Rb2Ra2O3 (C2/m)

The starting structure is a guess, made by putting other elements into another crystal's structure, with its cell estimated from like compounds, by learned potentials and a fit to DFT's volumes.

Method
HSE06: hybrid DFT (our DFT code), gave the structure
r2SCAN: meta-GGA DFT (our DFT code), relaxed for itself
PET-MAD-S 1.6: machine-learned potential, relaxed for itself

Computing times, on virtual CPUs of a shared AMD EPYC server
Method | k-points | One run
HSE06 (our DFT code) | 5×5×3 | 84 s on 2 CPUs
r2SCAN (our DFT code) | 7×7×4 | 78 s on 1 CPU
r2SCAN+D4 (our DFT code) | 7×7×4 | 54 s on 1 CPU
r2SCANh (our DFT code) | 4×4×3 | 63 s on 2 CPUs
PET-MAD-S 1.6 | n/a | under 1 s on 1 CPU
One run is the wall time to compute the 7-atom cell from scratch, at fixed geometry with those k-points, plus any analysis of its bands, orbitals and charges, which differs between methods. Semilocal runs correct the energies, forces and stresses of HSE06 (our DFT code) and r2SCANh (our DFT code) for a coarse k-mesh, and a single run's time leaves them out.

Spin-orbit coupling is left out of the properties listed below, though the crystal holds Ra.

Structure
The crystal is monoclinic (C2/m). Its primitive cell in extended XYZ format, in Å:
7
Lattice="6.8155 -2.0222 -0.0875 6.8155 2.0222 -0.0875 -1.4481 0 6.9505" pbc="T T T"
O 0 0 0
O 2.132 0 5.377
O 10.051 0 1.398
Rb 1.524 0 2.502
Rb 10.659 0 4.273
Ra 4.955 0 0.599
Ra 7.228 0 6.177

Rb has 4 O at 2.84 to 2.94 Å; Ra has 5 O at 2.57 to 2.83 Å.

Properties
Band gap (eV): HSE06 gives 1.64, r2SCAN gives 0.87
Formation energy (eV/atom): HSE06 gives −1.677, r2SCAN gives −1.885
Volume per atom (Å³): HSE06 gives 27.30, r2SCAN gives 27.16, PET-MAD-S 1.6 gives 27.37
Bulk modulus (GPa): PET-MAD-S 1.6 gives 30
Harmonic-mean electron mass (m_e): r2SCAN gives 0.401
Shear modulus (GPa): PET-MAD-S 1.6 gives 11

In HSE06 the gap is indirect. vdW-DF2 typically makes a semiconductor's gap 1.0 eV too narrow. VdW-DF2 in the program VASP disagrees on the band gap, giving 0.30 eV. LDA in the program VASP disagrees on the volume per atom, giving 25.01 Å³.

Stability
At 0 K, HSE06 finds no imaginary vibration at the zone centre.